Relaxed structures: Ccce AuSn4(001) on Fm-3m Co2MnSi(111)

1 cell of AuSn4(001) on 3 of Co2MnSi(111), with [110] along [1-21]; the film is strained by +4.5% and +0.2% in the plane and −2.1% along its normal. The learned potential PET-MAD placed the film on the substrate, for up to three pairs of terminations. DFT then relaxed up to 6 Å on each side of the interface, with the rest of the substrate held and the rest of the film rigid, and the same atoms of each slab alone.

The interface (4 Au, 24 Co, 12 Mn, 12 Si and 16 Sn atoms), relaxed in r2SCAN+rVV10:
68
Lattice="0 6.8255 0 -5.9111 -3.4128 0 0 0 38.4" pbc="T T F"
Si -3.941 -2.275 6.98
Si -1.97 1.138 6.98
Si 0 4.55 6.98
Co -1.97 -1.138 7.784
Co -3.941 2.275 7.784
Co 0 2.275 7.784
Mn -3.941 0 8.588
Mn 0 0 8.588
Mn -1.97 3.413 8.588
Co -3.941 -2.275 9.393
Co -1.97 1.138 9.393
Co 0 4.55 9.393
Si -1.97 -1.138 10.197
Si -3.941 2.275 10.197
Si 0 2.275 10.197
Co -3.941 0 11.002
Co 0 0 11.002
Co -1.97 3.413 11.002
Mn -3.941 -2.275 11.806
Mn -1.97 1.138 11.806
Mn 0 4.55 11.806
Co -1.97 -1.138 12.611
Co -3.941 2.275 12.611
Co 0 2.275 12.611
Si -3.941 0 13.415
Si 0 0 13.415
Si -1.97 3.413 13.415
Co -3.942 -2.273 14.22
Co -1.972 1.139 14.22
Co -0.003 4.552 14.229
Mn -1.974 -1.135 15.021
Mn -3.943 2.278 15.018
Mn -0.003 2.278 15.017
Co -3.952 0.008 15.834
Co -1.965 3.42 15.838
Co -0.004 6.821 15.833
Si -3.944 -2.27 16.584
Si -1.976 1.142 16.589
Si -0.006 4.558 16.669
Co -1.985 -1.124 17.406
Co -3.938 2.287 17.4
Co -0.005 2.273 17.398
Mn -3.984 0.028 18.284
Mn -1.945 3.437 18.289
Mn -0.007 6.797 18.282
Co -3.934 -2.266 18.851
Co -1.987 1.151 18.867
Co -0.014 4.562 19.15
Sn -2.116 -1.044 20.101
Sn -0.017 2.103 20.055
Sn -3.824 2.363 20.089
Sn -0.002 4.495 21.919
Au -4.665 -1.421 22.471
Sn -2.406 0.188 22.878
Sn -3.177 3.06 23.006
Au -5.876 3.031 24.093
Sn -4.755 -1.233 25.144
Sn -1.251 4.079 25.148
Sn -1.802 0.471 26.241
Sn -4.209 2.376 26.245
Au -3.006 4.835 27.28
Sn -5.677 -1.714 28.227
Sn -0.334 4.565 28.233
Sn -2.824 -0.125 29.535
Sn -3.179 2.992 29.545
Au -0.049 6.549 30.182
Sn -4.873 -1.432 31.309
Sn -1.117 4.29 31.317

The strained slab of Ccce AuSn4(001) alone (4 Au and 16 Sn atoms), relaxed in r2SCAN+rVV10:
20
Lattice="0 6.8255 0 -5.9111 -3.4128 0 0 0 25.6" pbc="T T F"
Sn -2.012 0.44 7.174
Sn -4.104 2.733 7.204
Au -3.074 5.013 8.347
Sn -5.861 -1.674 8.947
Sn -0.288 4.878 8.96
Sn -2.803 0.188 10.27
Sn -3.351 3.037 10.294
Au -0.124 6.732 11.202
Sn -4.829 -1.043 12.259
Sn -1.325 4.27 12.262
Sn -1.876 0.662 13.356
Sn -4.282 2.567 13.36
Au -3.08 5.025 14.394
Sn -5.751 -1.524 15.341
Sn -0.408 4.756 15.347
Sn -2.898 0.066 16.65
Sn -3.253 3.183 16.66
Au -0.122 6.739 17.297
Sn -4.947 -1.241 18.424
Sn -1.19 4.48 18.431

The interface (4 Au, 24 Co, 12 Mn, 12 Si and 16 Sn atoms), relaxed in r2SCAN+rVV10:
68
Lattice="0 6.8255 0 -5.9111 -3.4128 0 0 0 38.4" pbc="T T F"
Co -3.941 0 6.8
Co 0 0 6.8
Co -1.97 3.413 6.8
Si -3.941 -2.275 7.605
Si -1.97 1.138 7.605
Si 0 4.55 7.605
Co -1.97 -1.138 8.409
Co -3.941 2.275 8.409
Co 0 2.275 8.409
Mn -3.941 0 9.213
Mn 0 0 9.213
Mn -1.97 3.413 9.213
Co -3.941 -2.275 10.018
Co -1.97 1.138 10.018
Co 0 4.55 10.018
Si -1.97 -1.138 10.822
Si -3.941 2.275 10.822
Si 0 2.275 10.822
Co -3.941 0 11.627
Co 0 0 11.627
Co -1.97 3.413 11.627
Mn -3.941 -2.275 12.431
Mn -1.97 1.138 12.431
Mn 0 4.55 12.431
Co -1.97 -1.138 13.236
Co -3.941 2.275 13.236
Co 0 2.275 13.236
Si -3.943 -0.001 14.041
Si -5.907 3.413 14.037
Si -1.97 3.413 14.031
Co -1.968 1.137 14.84
Co -3.942 -2.275 14.854
Co -5.907 1.137 14.852
Mn -1.968 -1.136 15.634
Mn -5.908 -1.138 15.662
Mn -3.94 2.273 15.658
Co -3.939 -0.004 16.485
Co -5.905 3.41 16.476
Co -1.97 3.418 16.457
Si -5.901 1.132 17.249
Si -1.967 1.14 17.195
Si -3.951 -2.272 17.257
Co -1.962 -1.097 18.04
Co -3.92 2.243 18.12
Co -0.025 2.261 18.129
Mn -1.997 3.523 18.8
Mn -3.93 -0.068 18.913
Mn -5.898 3.354 18.894
Sn -1.921 1.322 20.143
Sn -0.058 4.427 20.33
Sn -3.946 4.391 20.368
Au -3.758 -0.011 21.72
Sn -0.466 -0.131 22.359
Sn -3.811 -1.965 23.625
Sn -3.288 1.917 23.616
Au -0.607 1.634 24.611
Sn -1.792 -0.847 25.598
Sn -5.296 0.665 25.595
Sn -4.75 -2.551 26.695
Sn -2.343 2.37 26.692
Au -3.547 -0.092 27.73
Sn -0.875 -0.362 28.683
Sn -0.307 3.597 28.677
Sn -3.72 -1.935 29.995
Sn -3.365 1.774 29.986
Au -0.59 1.622 30.633
Sn -1.657 -0.637 31.767
Sn -5.414 0.467 31.76
